Relaxed structures from a DFT study of these cases:
- MoCl5 adsorbed on a full inhibitor layer of pivalic acid (bound by tBuCOOH → C5H9O2* + ½ H2; 3.9 per nm²) on bare TiN(100)
- the reaction MoCl5 → MoCl4* + Cl* at a full inhibitor layer of pivalic acid (bound by tBuCOOH → C5H9O2* + ½ H2; 3.9 per nm²) on bare TiN(100)
- the reaction [C5H9O2]* + MoCl5 → Cl* + [C5H9O2]MoCl4* at a full inhibitor layer of pivalic acid (bound by tBuCOOH → C5H9O2* + ½ H2; 3.9 per nm²) on bare TiN(100)
- MoCl5 adsorbed on a full inhibitor layer of pivalic acid (bound by tBuCOOH → C5H9O2* + ½ H2; 3.9 per nm²), less one molecule per cell, on bare TiN(100)
- the reaction MoCl5 → MoCl4* + Cl* at a full inhibitor layer of pivalic acid (bound by tBuCOOH → C5H9O2* + ½ H2; 3.9 per nm²), less one molecule per cell, on bare TiN(100)
- the reaction [C5H9O2]* + MoCl5 → Cl* + [C5H9O2]MoCl4* at a full inhibitor layer of pivalic acid (bound by tBuCOOH → C5H9O2* + ½ H2; 3.9 per nm²), less one molecule per cell, on bare TiN(100)

They can include metastable forms and reference structures, such as a clean host or a free molecule. Learned potentials proposed many of the starting structures, and made any amorphous part.

A slab (C30Cl5H54MoN80O12Ti80, net moment 1.8 μB), relaxed in r2SCAN+rVV10 with the first 80 atoms held:
262
Lattice="13.3585 0 0 0 13.3585 0 0 0 30" pbc="T T F"
N 0 0 6
N 6.679 0 6
Ti 4.676 0.668 6
Ti 11.355 0.668 6
N 2.672 1.336 6
N 9.351 1.336 6
Ti 0.668 2.004 6
Ti 7.347 2.004 6
N 5.343 2.672 6
N 12.023 2.672 6
Ti 3.34 3.34 6
Ti 10.019 3.34 6
N 1.336 4.008 6
N 8.015 4.008 6
Ti 6.011 4.676 6
Ti 12.691 4.676 6
N 4.008 5.343 6
N 10.687 5.343 6
Ti 2.004 6.011 6
Ti 8.683 6.011 6
N 0 6.679 6
N 6.679 6.679 6
Ti 4.676 7.347 6
Ti 11.355 7.347 6
N 2.672 8.015 6
N 9.351 8.015 6
Ti 0.668 8.683 6
Ti 7.347 8.683 6
N 5.343 9.351 6
N 12.023 9.351 6
Ti 3.34 10.019 6
Ti 10.019 10.019 6
N 1.336 10.687 6
N 8.015 10.687 6
Ti 6.011 11.355 6
Ti 12.691 11.355 6
N 4.008 12.023 6
N 10.687 12.023 6
Ti 2.004 12.691 6
Ti 8.683 12.691 6
Ti 0 0 8.112
Ti 6.679 0 8.112
N 4.676 0.668 8.112
N 11.355 0.668 8.112
Ti 2.672 1.336 8.112
Ti 9.351 1.336 8.112
N 0.668 2.004 8.112
N 7.347 2.004 8.112
Ti 5.343 2.672 8.112
Ti 12.023 2.672 8.112
N 3.34 3.34 8.112
N 10.019 3.34 8.112
Ti 1.336 4.008 8.112
Ti 8.015 4.008 8.112
N 6.011 4.676 8.112
N 12.691 4.676 8.112
Ti 4.008 5.343 8.112
Ti 10.687 5.343 8.112
N 2.004 6.011 8.112
N 8.683 6.011 8.112
Ti 0 6.679 8.112
Ti 6.679 6.679 8.112
N 4.676 7.347 8.112
N 11.355 7.347 8.112
Ti 2.672 8.015 8.112
Ti 9.351 8.015 8.112
N 0.668 8.683 8.112
N 7.347 8.683 8.112
Ti 5.343 9.351 8.112
Ti 12.023 9.351 8.112
N 3.34 10.019 8.112
N 10.019 10.019 8.112
Ti 1.336 10.687 8.112
Ti 8.015 10.687 8.112
N 6.011 11.355 8.112
N 12.691 11.355 8.112
Ti 4.008 12.023 8.112
Ti 10.687 12.023 8.112
N 2.004 12.691 8.112
N 8.683 12.691 8.112
N 0 0 10.233
Ti 4.686 0.681 10.23
Ti 11.337 0.663 10.218
Ti 0.693 2.005 10.219
N 12.022 2.669 10.234
Ti 3.359 3.312 10.219
Ti 10 3.349 10.226
N 1.338 4.008 10.237
Ti 6.026 4.662 10.245
Ti 12.665 4.679 10.22
N 4.013 5.339 10.241
Ti 2.001 6.008 10.225
Ti 8.672 5.995 10.232
N -0.001 6.683 10.239
Ti 11.356 7.347 10.219
Ti 4.702 7.354 10.205
N 2.668 8.012 10.234
N 9.349 8.019 10.242
Ti 0.649 8.709 10.214
Ti 7.337 8.69 10.217
Ti 3.331 10.014 10.226
Ti 10.028 10.046 10.227
Ti 6.023 11.345 10.221
Ti 12.695 11.341 10.216
N 4.011 12.021 10.242
Ti 2.006 12.684 10.231
Ti 8.675 12.695 10.216
N 6.679 0.001 10.267
N 2.679 1.326 10.257
N 9.345 1.34 10.266
Ti 7.348 2.008 10.252
N 5.353 2.671 10.279
N 8.012 4.004 10.279
N 10.68 5.348 10.258
N 6.683 6.676 10.265
N 5.338 9.354 10.251
N 12.014 9.351 10.251
N 1.337 10.69 10.269
N 8.02 10.687 10.253
N 10.688 12.028 10.258
Ti 0.025 0.004 12.221
Ti 12.037 2.68 12.234
Ti 1.335 4.012 12.225
Ti 4 5.343 12.231
Ti 13.352 6.673 12.231
Ti 2.664 8.013 12.216
Ti 9.361 8.03 12.226
Ti 3.985 12.004 12.231
N 8.69 12.694 12.245
N 4.692 0.632 12.302
N 11.397 0.691 12.26
N 0.678 2.008 12.348
N 10.04 3.322 12.288
N 3.323 3.364 12.302
N 8.669 6.052 12.308
N 4.643 7.333 12.266
N 11.355 7.35 12.344
N 0.676 8.654 12.3
N 7.37 8.699 12.295
N 5.981 11.331 12.296
N 12.687 11.383 12.281
Ti 2.679 1.337 12.387
Ti 9.346 1.337 12.383
N 7.351 1.998 12.396
Ti 5.343 2.657 12.426
Ti 8.022 4.02 12.424
N 6.004 4.679 12.37
N 12.697 4.676 12.372
Ti 10.692 5.346 12.385
N 2 6.011 12.376
Ti 6.681 6.697 12.386
Ti 5.351 9.354 12.361
Ti 12.018 9.363 12.376
N 3.324 10.009 12.356
N 10.021 10.027 12.363
Ti 1.312 10.671 12.418
Ti 8.019 10.684 12.376
Ti 10.69 12.026 12.372
N 2.002 12.681 12.374
Ti 6.678 13.337 12.399
O 12.279 9.504 14.348
O 9.698 1.086 14.386
O 2.977 1.456 14.363
O 4.931 2.542 14.447
O 8.397 4.242 14.416
O 10.399 5.237 14.368
O 6.38 6.992 14.393
O 5.378 8.99 14.359
O 0.947 10.443 14.449
O 7.89 10.992 14.357
O 10.744 12.473 14.382
O 6.848 12.971 14.386
H 12.758 2.22 14.462
C 10.622 0.31 14.783
H 3.232 6.517 14.815
H 0.053 13.296 14.845
C 5.586 7.857 14.882
C 3.901 2.06 15.003
H 11.181 2.884 15.034
C 9.362 4.829 14.988
C 13.306 9.88 14.996
C 7.405 11.991 14.969
H 4.591 5.435 15.244
C 12.049 2.283 15.302
C 3.937 6.233 15.608
H 3.196 8.895 15.63
C 11.652 0.873 15.76
C 12.886 13.34 15.811
H 8.189 6.988 15.932
H 12.841 7.433 15.903
H 1.229 7.77 15.855
H 2.381 3.967 16.034
H 12.585 2.804 16.097
H 9.944 7.191 16.118
C 4.751 7.452 16.083
H 12.628 12.32 16.085
H 1.507 2.437 16.221
H 3.348 5.854 16.443
C 0.301 7.965 16.397
H 0.24 0.376 16.539
C 3.655 2.24 16.49
C 9.277 5.156 16.467
C 9.061 6.684 16.512
C 3.791 8.559 16.483
H 11.185 9.154 16.535
C 13.338 9.479 16.462
H 9.605 11.642 16.537
H 5.288 11.674 16.544
C 7.454 11.98 16.485
H 2.696 0.283 16.614
H 8.247 0.639 16.613
C 2.338 3.031 16.599
H 7.197 4.526 16.563
H 6.247 10.188 16.577
H 6.501 0.549 16.714
H 11.444 5.298 16.695
H 8.652 10.174 16.665
H 1.982 10.302 16.746
H 4.912 3.988 16.772
H 4.314 9.427 16.879
C 6.2 11.216 16.934
C 7.421 0.052 17.013
H 6.31 6.251 17.004
C 8.694 11.223 16.963
C 3.448 0.867 17.147
H 10.134 1.594 17.148
H 5.735 2.466 17.078
H 8.34 3.317 17.114
C 8.127 4.389 17.11
C 11.964 9.643 17.117
H 4.378 0.299 17.173
C 11.009 0.944 17.153
C 4.785 2.989 17.183
C 10.586 4.84 17.189
H 11.701 10.697 17.227
H 10.753 3.767 17.256
C 5.636 7.061 17.266
H 3.117 8.19 17.256
C 1.028 10.245 17.264
H 0.402 7.572 17.41
H 8.923 6.995 17.549
H 0.694 11.264 17.463
H 10.704 13.314 17.5
H 2.158 3.268 17.648
H 6.232 7.911 17.607
H 11.733 1.347 17.863
H 6.145 11.21 18.025
H 7.481 0.051 18.103
H 7.99 4.712 18.143
H 5.007 6.733 18.095
H 11.993 9.193 18.112
H 8.757 11.272 18.052
H 3.115 1.019 18.176
H 4.549 3.087 18.245
H 10.547 5.229 18.207
H 1.178 9.751 18.226
Cl 2.442 6.182 19.014
Cl 12.979 3.383 19.143
Cl 12.655 6.596 19.774
Mo 0.942 4.918 20.183
Cl 2.611 3.244 20.422
Cl 0.772 5.18 22.395

A slab (C30Cl5H54MoN80O12Ti80, net moment 1.9 μB), relaxed in r2SCAN+rVV10 with the first 80 atoms held:
262
Lattice="13.3585 0 0 0 13.3585 0 0 0 30" pbc="T T F"
N 0 0 6
N 6.679 0 6
Ti 4.676 0.668 6
Ti 11.355 0.668 6
N 2.672 1.336 6
N 9.351 1.336 6
Ti 0.668 2.004 6
Ti 7.347 2.004 6
N 5.343 2.672 6
N 12.023 2.672 6
Ti 3.34 3.34 6
Ti 10.019 3.34 6
N 1.336 4.008 6
N 8.015 4.008 6
Ti 6.011 4.676 6
Ti 12.691 4.676 6
N 4.008 5.343 6
N 10.687 5.343 6
Ti 2.004 6.011 6
Ti 8.683 6.011 6
N 0 6.679 6
N 6.679 6.679 6
Ti 4.676 7.347 6
Ti 11.355 7.347 6
N 2.672 8.015 6
N 9.351 8.015 6
Ti 0.668 8.683 6
Ti 7.347 8.683 6
N 5.343 9.351 6
N 12.023 9.351 6
Ti 3.34 10.019 6
Ti 10.019 10.019 6
N 1.336 10.687 6
N 8.015 10.687 6
Ti 6.011 11.355 6
Ti 12.691 11.355 6
N 4.008 12.023 6
N 10.687 12.023 6
Ti 2.004 12.691 6
Ti 8.683 12.691 6
Ti 0 0 8.112
Ti 6.679 0 8.112
N 4.676 0.668 8.112
N 11.355 0.668 8.112
Ti 2.672 1.336 8.112
Ti 9.351 1.336 8.112
N 0.668 2.004 8.112
N 7.347 2.004 8.112
Ti 5.343 2.672 8.112
Ti 12.023 2.672 8.112
N 3.34 3.34 8.112
N 10.019 3.34 8.112
Ti 1.336 4.008 8.112
Ti 8.015 4.008 8.112
N 6.011 4.676 8.112
N 12.691 4.676 8.112
Ti 4.008 5.343 8.112
Ti 10.687 5.343 8.112
N 2.004 6.011 8.112
N 8.683 6.011 8.112
Ti 0 6.679 8.112
Ti 6.679 6.679 8.112
N 4.676 7.347 8.112
N 11.355 7.347 8.112
Ti 2.672 8.015 8.112
Ti 9.351 8.015 8.112
N 0.668 8.683 8.112
N 7.347 8.683 8.112
Ti 5.343 9.351 8.112
Ti 12.023 9.351 8.112
N 3.34 10.019 8.112
N 10.019 10.019 8.112
Ti 1.336 10.687 8.112
Ti 8.015 10.687 8.112
N 6.011 11.355 8.112
N 12.691 11.355 8.112
Ti 4.008 12.023 8.112
Ti 10.687 12.023 8.112
N 2.004 12.691 8.112
N 8.683 12.691 8.112
N -0.001 0.002 10.233
Ti 4.689 0.679 10.229
Ti 11.338 0.665 10.218
Ti 0.69 2.006 10.222
Ti 7.347 2.006 10.25
N 12.022 2.671 10.235
Ti 3.357 3.313 10.219
Ti 10.002 3.351 10.227
N 1.337 4.009 10.239
Ti 6.026 4.662 10.243
Ti 12.664 4.681 10.223
N 4.012 5.338 10.242
Ti 1.999 6.009 10.227
Ti 8.673 5.996 10.232
N 13.357 6.684 10.242
Ti 11.357 7.348 10.225
Ti 4.701 7.353 10.205
N 2.667 8.012 10.236
N 9.35 8.019 10.243
Ti 0.648 8.709 10.216
Ti 7.336 8.687 10.217
Ti 3.332 10.012 10.225
Ti 10.03 10.044 10.228
Ti 6.023 11.344 10.221
Ti 12.693 11.343 10.216
N 4.011 12.02 10.241
Ti 2.005 12.687 10.228
Ti 8.675 12.695 10.215
N 6.68 -0.001 10.27
N 2.68 1.326 10.254
N 9.345 1.341 10.265
N 5.352 2.67 10.276
N 8.012 4.004 10.277
N 10.679 5.349 10.263
N 6.683 6.675 10.265
N 5.338 9.353 10.253
N 12.014 9.352 10.257
N 1.337 10.691 10.266
N 8.021 10.686 10.25
N 10.687 12.028 10.259
Ti 0.024 0.007 12.223
Ti 12.036 2.686 12.238
Ti 1.335 4.013 12.229
Ti 3.998 5.341 12.232
Ti 13.351 6.673 12.237
Ti 2.662 8.014 12.219
Ti 9.362 8.03 12.227
Ti 3.987 12.004 12.227
N 8.689 12.692 12.246
N 4.696 0.627 12.295
N 11.397 0.694 12.258
N 10.038 3.327 12.292
N 3.324 3.363 12.305
N 8.667 6.052 12.306
N 4.641 7.331 12.263
N 0.676 8.658 12.306
N 7.369 8.694 12.297
N 5.981 11.328 12.297
N 12.686 11.387 12.276
Ti 2.678 1.338 12.379
Ti 9.342 1.34 12.381
N 0.679 2.011 12.351
N 7.352 1.994 12.394
Ti 5.345 2.656 12.418
Ti 8.022 4.018 12.421
N 6.001 4.676 12.367
N 12.694 4.679 12.374
Ti 10.687 5.346 12.398
N 2 6.011 12.377
Ti 6.677 6.692 12.388
N 11.356 7.354 12.353
Ti 5.351 9.349 12.368
Ti 12.024 9.368 12.39
N 3.324 10.009 12.355
N 10.023 10.028 12.363
Ti 1.319 10.679 12.41
Ti 8.019 10.68 12.367
Ti 10.687 12.028 12.374
N 2.005 12.684 12.365
Ti 6.683 13.329 12.409
O 3.004 1.418 14.344
O 7.896 10.959 14.339
O 9.681 1.093 14.374
H 12.664 2.399 14.441
O 4.966 2.49 14.436
O 8.372 4.247 14.408
O 10.36 5.266 14.388
O 6.345 6.955 14.396
O 5.373 8.964 14.356
O 12.295 9.562 14.366
O 0.953 10.526 14.422
O 10.743 12.49 14.381
O 6.857 12.938 14.41
H 0.143 0.242 14.709
C 10.63 0.339 14.754
H 3.273 6.311 14.858
C 5.553 7.824 14.88
C 3.964 1.953 14.992
C 9.316 4.857 14.992
C 13.3 10.015 14.999
C 7.414 11.945 14.972
H 11.074 2.945 15.092
C 11.976 2.377 15.305
H 4.673 5.351 15.428
H 3.07 8.756 15.481
C 12.958 0.114 15.66
C 11.671 0.928 15.697
C 3.968 6.143 15.694
H 12.77 12.414 15.799
H 8.14 7.045 15.887
H 12.519 2.883 16.107
H 9.892 7.227 16.138
C 4.698 7.443 16.077
H 1.026 7.919 16.08
H 12.627 7.743 16.217
H 1.645 2.226 16.29
H 0.279 0.464 16.44
H 2.565 3.732 16.367
C 3.676 8.531 16.365
H 2.832 0.011 16.451
C 3.8 1.96 16.498
H 7.08 4.633 16.493
C 9.179 5.198 16.466
H 3.362 5.82 16.543
C 8.987 6.731 16.498
C 13.308 9.79 16.499
H 6.325 10.048 16.545
H 5.317 11.494 16.531
H 9.626 11.58 16.493
C 7.476 11.878 16.487
C 0.141 8.266 16.614
H 11.144 9.631 16.605
H 8.705 10.087 16.584
H 8.282 0.518 16.71
H 4.159 9.458 16.671
H 2.025 10.42 16.698
H 6.534 0.439 16.792
C 2.498 2.718 16.757
H 11.329 5.308 16.769
H 4.555 13.305 16.849
H 5.919 2.295 16.899
C 6.243 11.067 16.919
C 8.734 11.125 16.918
C 3.638 0.515 16.986
H 4.928 3.743 16.982
C 11.066 0.901 17.111
H 8.174 3.378 17.052
C 7.99 4.455 17.063
Cl 0.586 5.22 17.13
C 11.957 10.127 17.131
H 11.767 11.2 17.134
C 7.445 13.282 17.076
H 10.163 1.512 17.154
C 4.946 2.675 17.202
C 10.454 4.865 17.24
H 6.251 6.372 17.164
H 3.021 8.201 17.171
C 1.074 10.538 17.21
H 10.614 3.791 17.327
C 5.552 7.188 17.323
H 0.859 11.605 17.279
H 10.81 13.244 17.417
H 8.81 7.047 17.529
H 6.116 8.078 17.609
H 0.272 8 17.662
H 11.786 1.312 17.819
H 2.317 2.776 17.831
H 6.183 11.042 18.009
H 8.815 11.138 18.007
H 3.399 0.524 18.052
H 7.836 4.764 18.098
H 4.887 6.928 18.15
H 11.963 9.786 18.169
H 1.177 10.148 18.224
H 7.497 13.234 18.166
H 4.838 2.559 18.282
H 10.374 5.261 18.254
Cl 12.974 3.018 19.333
Mo 0.849 5.058 19.399
Cl 2.166 7.053 19.385
Cl 2.585 3.972 20.37
Cl 12.625 6.05 20.653

A slab (C30H54N80O12Ti80), relaxed in r2SCAN+rVV10 with the first 80 atoms held:
256
Lattice="13.3585 0 0 0 13.3585 0 0 0 25" pbc="T T F"
N 0 0 6
N 6.679 0 6
Ti 4.676 0.668 6
Ti 11.355 0.668 6
N 2.672 1.336 6
N 9.351 1.336 6
Ti 0.668 2.004 6
Ti 7.347 2.004 6
N 5.343 2.672 6
N 12.023 2.672 6
Ti 3.34 3.34 6
Ti 10.019 3.34 6
N 1.336 4.008 6
N 8.015 4.008 6
Ti 6.011 4.676 6
Ti 12.691 4.676 6
N 4.008 5.343 6
N 10.687 5.343 6
Ti 2.004 6.011 6
Ti 8.683 6.011 6
N 0 6.679 6
N 6.679 6.679 6
Ti 4.676 7.347 6
Ti 11.355 7.347 6
N 2.672 8.015 6
N 9.351 8.015 6
Ti 0.668 8.683 6
Ti 7.347 8.683 6
N 5.343 9.351 6
N 12.023 9.351 6
Ti 3.34 10.019 6
Ti 10.019 10.019 6
N 1.336 10.687 6
N 8.015 10.687 6
Ti 6.011 11.355 6
Ti 12.691 11.355 6
N 4.008 12.023 6
N 10.687 12.023 6
Ti 2.004 12.691 6
Ti 8.683 12.691 6
Ti 0 0 8.112
Ti 6.679 0 8.112
N 4.676 0.668 8.112
N 11.355 0.668 8.112
Ti 2.672 1.336 8.112
Ti 9.351 1.336 8.112
N 0.668 2.004 8.112
N 7.347 2.004 8.112
Ti 5.343 2.672 8.112
Ti 12.023 2.672 8.112
N 3.34 3.34 8.112
N 10.019 3.34 8.112
Ti 1.336 4.008 8.112
Ti 8.015 4.008 8.112
N 6.011 4.676 8.112
N 12.691 4.676 8.112
Ti 4.008 5.343 8.112
Ti 10.687 5.343 8.112
N 2.004 6.011 8.112
N 8.683 6.011 8.112
Ti 0 6.679 8.112
Ti 6.679 6.679 8.112
N 4.676 7.347 8.112
N 11.355 7.347 8.112
Ti 2.672 8.015 8.112
Ti 9.351 8.015 8.112
N 0.668 8.683 8.112
N 7.347 8.683 8.112
Ti 5.343 9.351 8.112
Ti 12.023 9.351 8.112
N 3.34 10.019 8.112
N 10.019 10.019 8.112
Ti 1.336 10.687 8.112
Ti 8.015 10.687 8.112
N 6.011 11.355 8.112
N 12.691 11.355 8.112
Ti 4.008 12.023 8.112
Ti 10.687 12.023 8.112
N 2.004 12.691 8.112
N 8.683 12.691 8.112
Ti 4.683 0.68 10.228
Ti 11.338 0.66 10.218
Ti 0.693 2.001 10.219
N 12.022 2.668 10.23
Ti 3.358 3.31 10.216
Ti 9.998 3.351 10.226
N 1.337 4.008 10.235
Ti 6.031 4.664 10.247
Ti 12.665 4.678 10.219
N 4.014 5.339 10.236
Ti 2.001 6.01 10.222
Ti 8.673 5.997 10.237
N 13.357 6.683 10.237
Ti 11.354 7.348 10.22
Ti 4.703 7.357 10.206
N 2.669 8.011 10.234
N 9.348 8.021 10.243
Ti 0.651 8.707 10.214
Ti 7.335 8.691 10.225
N 12.013 9.351 10.248
Ti 3.333 10.01 10.232
Ti 10.025 10.046 10.232
Ti 6.022 11.343 10.225
Ti 12.694 11.341 10.219
N 4.011 12.019 10.244
Ti 2.004 12.683 10.235
Ti 8.676 12.697 10.214
N -0.001 13.356 10.23
N 6.678 0.002 10.258
N 2.679 1.324 10.252
N 9.346 1.342 10.265
Ti 7.348 2.011 10.255
N 5.353 2.672 10.275
N 8.013 4.006 10.28
N 10.679 5.348 10.254
N 6.684 6.677 10.264
N 5.339 9.355 10.256
N 1.337 10.688 10.267
N 8.019 10.688 10.255
N 10.687 12.027 10.257
Ti 12.036 2.681 12.221
Ti 1.335 4.012 12.218
Ti 4.005 5.337 12.213
Ti 13.352 6.672 12.224
Ti 2.667 8.005 12.22
Ti 9.358 8.031 12.227
Ti 3.988 12.006 12.232
N 8.691 12.701 12.245
Ti 0.024 13.356 12.217
N 4.686 0.634 12.305
N 11.398 0.688 12.267
N 0.676 2.008 12.349
N 10.04 3.324 12.295
N 3.323 3.363 12.306
N 8.673 6.052 12.32
N 4.645 7.332 12.279
N 11.355 7.349 12.348
N 0.675 8.649 12.301
N 7.367 8.701 12.313
N 5.981 11.335 12.301
N 12.686 11.38 12.293
Ti 2.679 1.334 12.366
Ti 9.348 1.341 12.373
N 7.353 2.002 12.398
Ti 5.34 2.657 12.406
Ti 8.028 4.023 12.417
N 6.002 4.68 12.378
N 12.7 4.674 12.374
Ti 10.694 5.346 12.367
N 2.003 6.007 12.383
Ti 6.675 6.701 12.374
Ti 5.347 9.35 12.366
Ti 12.016 9.363 12.356
N 3.326 10.006 12.367
N 10.018 10.028 12.371
Ti 1.316 10.664 12.394
Ti 8.018 10.693 12.368
Ti 10.684 12.027 12.365
N 2.003 12.68 12.38
Ti 6.683 13.352 12.37
O 9.742 1.126 14.419
O 2.94 1.473 14.397
H 12.795 2.2 14.425
O 10.435 5.223 14.387
O 6.356 6.992 14.419
O 5.359 9.002 14.422
O 12.275 9.47 14.365
O 7.861 11.027 14.381
O 10.674 12.454 14.398
O 6.842 13.025 14.358
O 4.92 2.531 14.458
O 8.417 4.245 14.46
O 0.962 10.387 14.472
H 0.204 0.046 14.739
C 10.63 0.301 14.779
H 3.393 6.452 14.849
C 5.607 7.872 14.935
C 3.875 2.079 15.004
C 9.408 4.802 15.005
C 13.311 9.834 14.994
C 7.311 12.008 14.951
H 11.289 2.867 15.143
H 2.98 8.15 15.189
C 12.152 2.226 15.315
C 3.392 7.23 15.62
H 12.633 12.19 15.623
C 12.949 13.227 15.635
C 11.746 0.804 15.715
H 1.858 3.539 15.939
H 3.362 4.481 15.929
H 0.734 7.503 15.889
H 8.119 6.834 16.015
H 12.766 2.68 16.097
H 5.469 5.421 16.083
H 12.34 7.559 16.105
H 5.107 11.211 16.085
H 9.845 7.2 16.159
C 4.803 7.481 16.179
H 5.198 12.96 16.303
C 2.814 3.695 16.446
H 2.734 6.899 16.425
H 0.256 0.027 16.484
H 7.39 0.772 16.548
C 3.627 2.387 16.482
C 9.366 5.104 16.504
C 13.29 7.924 16.498
C 13.314 9.464 16.48
C 7.114 11.976 16.458
H 1.821 1.217 16.638
H 11.528 5.342 16.6
C 9.027 6.607 16.575
H 11.155 9.693 16.575
H 7.368 9.824 16.578
H 5.591 3.275 16.718
H 7.329 4.418 16.727
H 2.104 9.64 16.73
C 5.591 12.006 16.656
C 5.342 6.214 16.82
H 4.346 9.515 16.78
H 8.831 10.743 16.912
H 8.819 13.194 16.985
H 3.269 0.333 17.123
C 2.778 1.308 17.146
H 8.532 3.196 17.103
C 7.748 10.727 17.057
H 1.214 11.099 17.143
C 7.735 13.235 17.065
C 11.208 0.821 17.152
H 10.33 1.463 17.237
C 4.932 2.588 17.241
C 8.299 4.26 17.188
C 10.724 4.876 17.17
C 4.729 8.597 17.215
C 1.188 10.009 17.188
C 12.033 9.959 17.163
H 10.941 3.813 17.273
H 6.31 6.4 17.285
H 12.045 11.041 17.302
H 5.462 1.643 17.36
H 2.613 4.031 17.466
H 0.052 7.564 17.523
H 10.939 13.175 17.485
H 4.657 5.868 17.598
H 8.884 6.903 17.618
H 5.709 8.802 17.648
H 5.341 11.884 17.713
H 11.985 1.202 17.819
H 4.059 8.293 18.023
H 11.949 9.495 18.149
H 7.541 10.678 18.129
H 7.473 13.308 18.125
H 2.601 1.576 18.19
H 4.723 2.987 18.238
H 8.235 4.52 18.248
H 10.709 5.314 18.171
H 1.177 9.706 18.238
